Relaxed surfaces of Mn3Sn (Fm-3m)

Miller indices refer to the conventional cell with roughly a = 6.3 Å. A slab's termination, or an adsorbate's site, needn't be the most stable one. Unless it was free, the lattice is the bulk crystal's, which may come from another functional.

A (110) slab (15 Mn and 5 Sn atoms, net moment 19.7 μB), relaxed in r2SCAN:
20
Lattice="4.5214 0 0 0 6.3942 0 0 0 23.3228" pbc="T T F"
Sn 0 3.197 6.693
Mn 2.261 1.608 7.086
Mn 2.261 4.786 7.086
Mn 0 0 7.294
Mn 0 1.721 9.267
Mn 0 4.673 9.267
Sn 2.261 0 9.407
Mn 2.261 3.197 9.492
Mn 0 0 11.661
Mn 2.261 1.567 11.661
Sn 0 3.197 11.661
Mn 2.261 4.827 11.661
Mn 2.261 3.197 13.831
Sn 2.261 0 13.916
Mn 0 1.721 14.056
Mn 0 4.673 14.056
Mn 0 0 16.029
Mn 2.261 1.608 16.237
Mn 2.261 4.786 16.237
Sn 0 3.197 16.63

A (311) slab (36 Mn and 12 Sn atoms, net moment 44.5 μB), relaxed in r2SCAN with the first 18 atoms held:
48
Lattice="7.8313 0 0 2.6104 8.6578 0 0 0 25.8476" pbc="T T F"
Sn 2.61 1.574 10.996
Sn 3.916 5.903 10.996
Mn 7.831 2.361 11.478
Mn 9.137 6.69 11.478
Mn 5.221 3.148 11.96
Mn 6.526 7.477 11.96
Mn 2.61 3.935 12.442
Mn 3.916 8.264 12.442
Sn 6.526 0.394 12.924
Sn 7.831 4.722 12.924
Mn 3.916 1.181 13.406
Mn 5.221 5.51 13.406
Mn 1.305 1.968 13.888
Mn 2.61 6.297 13.888
Mn 6.526 2.755 14.37
Mn 7.831 7.084 14.37
Sn 3.916 3.542 14.852
Sn 5.221 7.871 14.852
Sn 2.813 3.885 7.192
Mn 3.967 8.245 7.231
Mn 7.98 4.684 7.822
Mn 3.83 1.241 8.146
Mn 5.128 5.526 8.158
Mn 1.319 2.008 8.606
Mn 2.547 6.272 8.607
Sn 6.473 2.556 8.69
Sn 7.768 7.255 8.805
Mn 5.127 7.9 9.5
Mn 4.076 3.506 9.642
Mn 7.733 0.03 9.774
Mn 1.437 4.28 10.08
Mn 6.607 5.03 10.406
Mn 5.256 0.815 10.496
Mn 7.75 0.086 15.441
Mn 9.102 4.301 15.352
Mn 5.089 0.836 15.768
Mn 6.625 5.086 16.074
Mn 2.45 1.61 16.205
Mn 4.009 5.874 16.347
Sn 9.2 6.519 17.043
Sn 7.885 2.56 17.158
Mn 5.207 3.108 17.242
Mn 6.59 7.502 17.241
Mn 2.696 3.875 17.702
Mn 4.009 8.248 17.69
Mn 6.377 0.432 18.026
Mn 5.169 5.529 18.616
Sn 3.713 1.231 18.656

A (331) slab (42 Mn and 14 Sn atoms, net moment 55 μB), relaxed in r2SCAN with the first 22 atoms held:
56
Lattice="4.5214 0 0 0 19.7084 0 0 0 24.5486" pbc="T T F"
Mn 2.261 5.705 10.441
Mn 0 15.559 10.441
Sn 0 4.149 10.807
Sn 2.261 14.003 10.807
Mn 2.261 2.593 11.174
Mn 0 12.447 11.174
Mn 0 1.037 11.541
Mn 2.261 10.891 11.541
Mn 0 9.336 11.908
Mn 2.261 19.19 11.908
Sn 2.261 7.78 12.274
Sn 0 17.634 12.274
Mn 0 6.224 12.641
Mn 2.261 16.078 12.641
Mn 2.261 4.668 13.008
Mn 0 14.522 13.008
Mn 0 3.112 13.374
Mn 2.261 12.966 13.374
Sn 2.261 1.556 13.741
Sn 0 11.41 13.741
Mn 0 0 14.108
Mn 2.261 9.854 14.108
Mn 0 19.475 7.379
Sn 0 16.43 7.527
Sn 2.261 6.499 7.586
Mn 2.261 17.96 7.711
Mn 0 7.997 7.775
Mn 0 5.048 8.139
Mn 2.261 14.967 8.152
Mn 2.261 3.675 8.721
Mn 0 2.196 8.751
Mn 2.261 12.029 8.8
Mn 0 13.536 8.758
Sn 0 10.452 9.119
Sn 2.261 0.601 9.17
Mn 2.261 8.755 9.546
Mn 0 18.535 9.709
Mn 0 7.245 10.248
Mn 2.261 17.05 10.203
Mn 0 8.314 14.301
Mn 2.261 18.217 14.345
Mn 0 16.733 14.839
Mn 2.261 6.804 15.003
Sn 0 5.107 15.429
Sn 2.261 14.958 15.378
Mn 2.261 3.531 15.749
Mn 0 2.023 15.791
Mn 2.261 11.885 15.827
Mn 0 13.363 15.798
Mn 2.261 0.592 16.397
Mn 0 10.512 16.41
Mn 0 7.562 16.774
Mn 2.261 17.307 16.838
Sn 2.261 9.06 16.962
Sn 0 18.838 17.022
Mn 0 15.793 17.17

A (100) slab (12 Mn and 4 Sn atoms, net moment 15.1 μB), relaxed in r2SCAN with the first 8 atoms held:
16
Lattice="4.5214 0 0 0 4.5214 0 0 0 25.4699" pbc="T T F"
Sn 0 0 10.337
Mn 2.261 2.261 10.337
Mn 2.261 0 11.936
Mn 0 2.261 11.936
Mn 0 0 13.534
Sn 2.261 2.261 13.534
Mn 2.261 0 15.133
Mn 0 2.261 15.133
Sn 2.261 2.261 7.012
Mn 0 0 7.162
Mn 2.261 0 8.674
Mn 0 2.261 8.674
Sn 0 0 16.75
Mn 2.261 2.261 16.866
Mn 2.261 0 18.394
Mn 0 2.261 18.394

A (100) slab (48 Mn and 16 Sn atoms, net moment 60.6 μB), relaxed in r2SCAN:
64
Lattice="9.0428 0 0 4.5214 9.0428 0 0 0 27.0685" pbc="T T F"
Mn 4.409 7.095 7.157
Mn 9.134 7.084 7.166
Mn 11.291 8.944 7.322
Sn 6.769 5.665 7.488
Mn 6.77 8.46 7.791
Sn 2.226 2.303 8.399
Sn 6.767 2.286 8.643
Mn 8.998 0.282 8.736
Mn 4.377 4.543 8.743
Mn 4.55 0.261 8.759
Mn 9.162 4.548 8.757
Sn 11.298 6.532 8.821
Mn 5.377 6.952 9.705
Mn 8.152 6.955 9.705
Mn 6.784 4.546 10.193
Mn 4.417 2.349 10.332
Mn 11.322 8.991 10.278
Mn 2.237 0.234 10.364
Mn 9.092 2.348 10.368
Mn 2.241 4.248 10.392
Mn 6.74 2.186 11.845
Sn 4.553 4.762 11.791
Sn 8.998 4.8 11.822
Mn 11.302 6.77 11.806
Sn 4.519 8.982 11.922
Sn 9.04 9.014 11.867
Mn 6.77 6.828 11.985
Mn 2.254 2.169 12.116
Mn 8.979 2.388 13.398
Mn 6.743 4.428 13.416
Mn 2.291 4.52 13.39
Mn 4.544 2.37 13.477
Mn 4.474 6.811 13.644
Mn 9.065 6.903 13.618
Mn 6.828 8.943 13.636
Mn 11.263 8.961 13.557
Mn 9.032 0.119 14.918
Mn 9.037 4.503 15.049
Sn 2.245 2.35 15.112
Mn 4.546 0.103 15.188
Sn 6.767 2.317 15.166
Mn 4.505 4.561 15.228
Sn 6.809 6.531 15.212
Sn 11.254 6.569 15.243
Mn 4.524 7.083 16.642
Mn 9.048 2.055 16.67
Mn 6.715 8.983 16.666
Mn 11.391 8.982 16.701
Mn 4.485 2.34 16.756
Mn 9.023 6.785 16.841
Mn 7.655 4.376 17.329
Mn 10.43 4.379 17.329
Sn 4.51 4.799 18.213
Mn 2.288 2.006 18.297
Mn 6.736 2.027 18.275
Mn 6.645 6.783 18.277
Mn 11.43 6.788 18.29
Sn 4.519 0.002 18.391
Sn 4.538 9.028 18.635
Mn 9.037 2.871 19.242
Sn 9.038 5.666 19.545
Mn 4.516 2.387 19.712
Mn 2.356 4.236 19.877
Mn 6.673 4.247 19.867
